Relaxed structures: Im-3m Ta(110) on R-3m YOF(0001)

8 cells of Ta(110) on 5 of YOF(0001), with [001] along [10-10]; the film is strained by +1.6% and −0.5% in the plane and −0.4% along its normal. The learned potential PET-MAD placed the film on the substrate, for up to three pairs of terminations. DFT then relaxed up to 6 Å on each side of the interface, with the rest of the substrate held and the rest of the film rigid, and the same atoms of each slab alone.

The interface (F30O30Ta40Y30), relaxed in r2SCAN+rVV10:
130
Lattice="0 6.5576 0 -9.4651 -3.2788 0 0 0 43.2" pbc="T T F"
F -7.569 -2.182 7.114
F -9.463 1.097 7.114
F -5.676 1.097 7.114
F -1.891 1.097 7.114
F -3.784 4.375 7.114
Y -5.679 -1.093 8.176
Y -7.572 2.186 8.176
Y -3.786 2.186 8.176
Y 0 2.185 8.176
Y -1.893 5.464 8.176
O -9.464 -3.279 8.747
O -7.571 0 8.747
O -3.784 0 8.747
O -5.678 3.279 8.747
O -1.891 3.279 8.747
O -5.679 -1.092 10.432
O -7.572 2.186 10.432
O -3.786 2.186 10.432
O 0.001 2.186 10.432
O -1.893 5.465 10.432
Y -7.573 0.001 10.995
Y -3.787 0 10.995
Y -0.001 0 10.995
Y -5.68 3.279 10.995
Y -1.894 3.279 10.995
F -7.572 -2.186 12.054
F -5.679 1.093 12.054
F -1.893 1.093 12.054
F -3.786 4.372 12.054
F 0 4.372 12.054
F -7.572 0 13.411
F -3.786 0 13.411
F 0 0 13.411
F -5.679 3.279 13.411
F -1.893 3.279 13.411
Y -7.572 -2.186 14.457
Y -5.679 1.093 14.457
Y -1.893 1.093 14.457
Y -3.786 4.372 14.457
Y 0 4.372 14.457
O -5.679 -1.093 15.013
O -7.572 2.186 15.013
O -3.786 2.186 15.013
O 0 2.186 15.013
O -1.893 5.465 15.013
O -7.572 -2.186 16.73
O -5.679 1.093 16.73
O -1.893 1.093 16.73
O -3.786 4.372 16.73
O 0 4.372 16.73
Y -5.679 -1.093 17.285
Y -7.572 2.186 17.285
Y -3.786 2.186 17.285
Y 0 2.186 17.285
Y -1.893 5.465 17.285
F -7.572 0 18.331
F -3.786 0 18.331
F 0 0 18.331
F -5.679 3.279 18.331
F -1.893 3.279 18.331
F -5.691 -1.099 19.693
F -7.563 2.18 19.692
F -3.789 2.197 19.696
F 0.001 2.2 19.695
F -1.897 5.468 19.687
Y -7.562 -0.008 20.736
Y -3.773 0.017 20.747
Y -0.017 0.023 20.744
Y -5.694 3.27 20.738
Y -1.897 3.284 20.728
O -7.593 -2.206 21.308
O -9.462 1.128 21.291
O -5.662 1.072 21.309
O -1.894 1.099 21.29
O -3.798 4.399 21.296
O -7.574 -0.021 22.963
O -1.896 3.248 22.951
O -5.695 3.257 22.971
O -3.721 0.049 23.065
O -0.063 0.056 23.073
Y -9.441 1.119 23.521
Y -3.821 4.389 23.533
Y -7.557 -2.194 23.592
Y -5.699 1.081 23.589
Y -1.898 1.161 23.613
F -5.661 -1.122 24.486
F -7.596 2.125 24.52
F -9.399 -0.852 24.696
F -3.865 2.393 24.694
F -1.9 5.029 24.749
Ta -9.084 -0.534 26.872
Ta -4.284 2.772 26.904
Ta -1.958 4.601 26.871
Ta -4.354 -0.403 27.113
Ta -6.735 1.19 27.134
Ta -9.043 2.88 27.13
Ta -6.64 -2.098 27.151
Ta -1.952 1.199 27.245
Ta -9.06 -2.073 29.32
Ta -6.693 -0.452 29.327
Ta -1.96 -0.456 29.336
Ta -9.067 1.19 29.287
Ta -4.326 1.209 29.317
Ta -6.692 2.828 29.333
Ta -1.962 2.877 29.304
Ta -4.321 4.472 29.291
Ta -6.69 -2.08 31.618
Ta -9.057 -0.441 31.618
Ta -4.324 -0.441 31.618
Ta -6.69 1.199 31.618
Ta -1.958 1.199 31.618
Ta -9.057 2.838 31.618
Ta -4.324 2.838 31.618
Ta -1.958 4.477 31.618
Ta -9.055 -2.081 33.972
Ta -6.689 -0.442 33.972
Ta -1.956 -0.442 33.972
Ta -9.055 1.198 33.972
Ta -4.323 1.198 33.972
Ta -6.689 2.837 33.972
Ta -1.956 2.837 33.972
Ta -4.323 4.476 33.972
Ta -6.683 -2.083 36.169
Ta -9.049 -0.444 36.169
Ta -4.317 -0.444 36.169
Ta -6.683 1.196 36.169
Ta -1.951 1.196 36.169
Ta -9.049 2.835 36.169
Ta -4.317 2.835 36.169
Ta -1.951 4.474 36.169

The strained slab of Im-3m Ta(110) alone (Ta40), relaxed in r2SCAN+rVV10:
40
Lattice="0 6.5576 0 -9.4651 -3.2788 0 0 0 22.4" pbc="T T F"
Ta -7.059 -2.154 6.676
Ta -9.426 -0.515 6.676
Ta -4.693 -0.514 6.676
Ta -7.059 1.125 6.676
Ta -2.327 1.125 6.676
Ta -9.426 2.765 6.676
Ta -4.693 2.764 6.676
Ta -2.327 4.404 6.676
Ta -9.425 -2.154 8.893
Ta -7.059 -0.515 8.893
Ta -2.327 -0.514 8.893
Ta -9.425 1.125 8.893
Ta -4.693 1.125 8.893
Ta -7.059 2.764 8.893
Ta -2.327 2.764 8.893
Ta -4.693 4.404 8.893
Ta -7.06 -2.154 11.202
Ta -9.426 -0.515 11.202
Ta -4.694 -0.514 11.202
Ta -7.06 1.125 11.202
Ta -2.328 1.125 11.202
Ta -9.426 2.764 11.202
Ta -4.694 2.764 11.202
Ta -2.328 4.404 11.202
Ta -9.425 -2.155 13.556
Ta -7.059 -0.516 13.556
Ta -2.326 -0.516 13.556
Ta -9.425 1.124 13.556
Ta -4.692 1.124 13.556
Ta -7.059 2.763 13.556
Ta -2.326 2.763 13.556
Ta -4.692 4.403 13.556
Ta -7.053 -2.157 15.753
Ta -9.419 -0.517 15.753
Ta -4.687 -0.518 15.753
Ta -7.053 1.122 15.753
Ta -2.32 1.122 15.753
Ta -9.419 2.761 15.753
Ta -4.687 2.761 15.753
Ta -2.32 4.401 15.753
